Relaxed surfaces of GeSO (I212121)

Miller indices refer to the conventional cell with roughly a = 4.9 Å, b = 5.5 Å, c = 8.6 Å. A slab's termination, or an adsorbate's site, needn't be the most stable one. Unless it was free, the lattice is the bulk crystal's, which may come from another functional.

A (013) slab (20 Ge, 20 O and 20 S atoms), relaxed in r2SCAN with the first 22 atoms held:
60
Lattice="9.8534 0 0 2.4634 9.683 0 0 0 26.5463" pbc="T T F"
O 1.232 0.186 11.088
O 6.158 0.186 11.088
Ge 4.927 8.723 11.643
Ge 9.853 8.723 11.643
S 3.698 6.932 12.009
S 8.625 6.932 12.009
Ge 4.927 5.142 12.374
Ge 9.853 5.142 12.374
O 3.695 3.996 12.929
O 8.622 3.996 12.929
S 6.155 9.549 13.273
S 11.082 9.549 13.273
O 6.158 5.419 13.617
O 11.085 5.419 13.617
Ge 2.463 4.273 14.172
Ge 7.39 4.273 14.172
S 1.235 2.482 14.538
S 6.162 2.482 14.538
Ge 2.463 0.692 14.904
Ge 7.39 0.692 14.904
O 3.695 9.228 15.458
O 8.622 9.228 15.458
Ge 7.187 5.014 7.491
S 11.604 6.908 7.825
O 6.166 3.569 7.91
O 1.35 3.603 7.957
S 8.37 8.427 8.11
S 3.417 8.03 8.249
O 8.668 4.58 8.457
Ge 2.187 4.954 8.751
Ge 9.728 3.303 8.926
O 3.878 4.765 8.94
S 8.712 1.384 8.95
Ge 5.021 3.406 9.219
S 3.794 1.633 9.393
Ge 7.502 9.409 9.716
Ge 2.536 9.384 9.831
O 6.126 8.441 10.406
O 11.135 8.352 10.496
S 1.125 3.996 10.762
S 6.236 4.162 10.907
S 3.77 5.382 15.571
S 8.528 5.405 15.759
O 3.668 1.003 16.126
O 8.654 0.987 16.084
Ge 2.521 9.62 16.73
Ge 5.069 0.101 16.824
Ge 2.648 5.919 17.382
S 6.212 7.943 17.397
O 1.397 4.657 17.502
S 11.349 7.821 17.549
Ge 7.245 6.091 17.605
Ge 9.562 4.453 17.739
O 6.267 4.734 18.036
S 0.929 1.339 18.296
S 5.877 1.176 18.405
O 8.755 5.818 18.543
S 9.148 2.507 18.698
O 3.721 5.58 18.703
Ge 4.901 4.247 19.14

A (013) slab (20 Ge, 20 O and 20 S atoms), relaxed in r2SCAN with the first 22 atoms held:
60
Lattice="4.9267 0 0 0 19.366 0 0 0 26.5463" pbc="T T F"
O 1.232 0.186 11.088
O 3.695 9.869 11.088
Ge 0 8.723 11.643
Ge 2.463 18.406 11.643
S 3.698 6.932 12.009
S 1.235 16.615 12.009
Ge 0 5.142 12.374
Ge 2.463 14.825 12.374
O 3.695 3.996 12.929
O 1.232 13.679 12.929
S 1.228 9.549 13.273
S 3.692 19.232 13.273
O 1.232 5.419 13.617
O 3.695 15.102 13.617
Ge 2.463 4.273 14.172
Ge 0 13.956 14.172
S 1.235 2.482 14.538
S 3.698 12.165 14.538
Ge 2.463 0.692 14.904
Ge 0 10.375 14.904
O 3.695 9.228 15.458
O 1.232 18.911 15.458
Ge 2.665 5.244 7.48
O 1.14 4.244 7.749
S 4.238 16.595 7.848
O 3.685 13.35 7.985
S 3.475 8.164 8.168
S 0.932 17.757 8.29
Ge 4.565 14.641 8.824
S 4.094 1.661 8.88
O 1.344 14.344 8.928
O 3.535 4.612 8.961
Ge 0.116 3.77 9.073
S 1.281 11.075 9.091
Ge 2.352 12.883 9.079
Ge 2.625 9.209 9.749
Ge 0.057 19.252 9.788
O 3.682 18.196 10.404
O 1.259 8.346 10.489
S 3.685 13.647 10.843
S 1.26 4.088 10.929
S 1.26 15.009 15.618
S 3.685 5.451 15.703
O 3.682 0.901 16.142
O 1.259 10.752 16.058
Ge 2.625 9.889 16.797
Ge 0.057 19.212 16.758
Ge 2.352 6.214 17.468
S 1.281 8.022 17.455
Ge 0.116 15.328 17.474
O 1.344 4.753 17.618
O 3.535 14.486 17.585
Ge 4.565 4.457 17.722
S 4.094 17.437 17.666
S 0.932 1.341 18.256
S 3.475 10.933 18.378
O 3.685 5.748 18.561
S 4.238 2.503 18.699
O 1.14 14.853 18.798
Ge 2.665 13.854 19.067

A (013) slab (10 Ge, 10 O and 10 S atoms), relaxed in r2SCAN with the first 10 atoms held:
30
Lattice="4.9267 0 0 2.4634 9.683 0 0 0 26.1803" pbc="T T F"
O 1.232 0.186 11.088
Ge 4.927 8.723 11.643
S 3.698 6.932 12.009
Ge 4.927 5.142 12.374
O 3.695 3.996 12.929
S 6.155 9.549 13.273
O 6.158 5.419 13.617
Ge 2.463 4.273 14.172
S 1.235 2.482 14.538
Ge 2.463 0.692 14.904
S 2.178 7.206 7.318
O 1.371 3.848 7.987
S 3.627 8.287 8.246
O 3.883 4.838 8.806
Ge 2.172 5.318 8.751
S 3.85 1.58 8.967
Ge 4.946 3.481 9.062
Ge 2.532 9.502 9.787
O 6.133 8.476 10.37
S 1.178 3.894 10.956
S 3.687 5.483 15.567
O 3.703 9.3 15.594
O 3.72 1.017 16.07
Ge 0.098 0.119 16.894
Ge 2.557 5.958 17.497
O 1.422 4.636 17.57
Ge 4.709 3.974 17.687
S 6.495 7.915 17.731
S 0.801 1.502 18.383
O 3.888 5.433 18.522
